Monoclinic Ag2B2S3Se from first principles

The starting structure is a guess, made by putting other elements into a known structure and scaling its cell.

Method
We optimised the atoms and lattice with plane-wave HSE06 in our DFT code, keeping the symmetry. We then ran LDA+SOC (VASP) on the result. For comparison we relaxed it with r2SCAN (our DFT code) and the machine-learned potential PET-OMat-S.

Computing times, on virtual CPUs of a shared AMD EPYC server
Method | k-points | One run
HSE06 (our DFT code) | 4×4×4 | 2 min on 1 CPU
r2SCAN (our DFT code) | 6×6×5 | 62 s on 1 CPU
LDA+SOC (VASP) | 6×6×5 | not given
MGGAC (VASP) | 6×6×5 | not given
TPSS (VASP) | 6×6×5 | not given
M08-SO (VASP) | 3×3×3 | not given
PET-OMat-S | n/a | under 1 s on 1 CPU
One run is the wall time to compute the 8-atom cell from scratch, at fixed geometry with those k-points, plus any analysis of its bands, orbitals and charges, which differs between methods. Semilocal runs correct the energies, forces and stresses of HSE06 (our DFT code) for a coarse k-mesh, and a single run's time leaves them out.

The formation energy's elemental references include the S8 molecule.

Properties
Property | Method and value
Band gap (eV) | HSE06 gives 2.75, r2SCAN gives 2.17, LDA+SOC gives 1.67
Formation energy (eV/atom) | HSE06 gives −0.281, r2SCAN gives −0.294, PET-OMat-S gives −0.198
Volume per atom (Å³) | HSE06 gives 16.79, r2SCAN gives 16.79, PET-OMat-S gives 17.00
Bulk modulus (GPa) | PET-OMat-S gives 84
Harmonic-mean electron mass (m_e) | r2SCAN gives 0.371
Shear modulus (GPa) | PET-OMat-S gives 24
Debye temperature from elasticity (K) | PET-OMat-S gives 286

In HSE06 the gap is indirect. M08-SO typically makes a semiconductor's gap 1.7 eV too wide. The hybrid M08-SO in the program VASP disagrees on the band gap, giving 4.95 eV.

Stability
At 0 K, HSE06 finds no imaginary vibration at the zone centre.

Structure
The crystal is monoclinic, C2 (No. 5), with a = 10.116 Å, b = 5.478 Å, c = 5.677 Å, β = 121.4°. Its sites are B 4c (0.1289, 0.479, 0.389); S 2b (0, 0.316, 1/2), 4c (0.2563, 0.237, 0.351); Se 2a (0, 0.650, 0); Ag 4c (0.3628, 0.511, 0.108). Ag has 3 S at 2.54 to 2.62 and 1 Se at 2.66 Å; B has 3 S at 1.93 to 1.94 and 1 Se at 2.11 Å.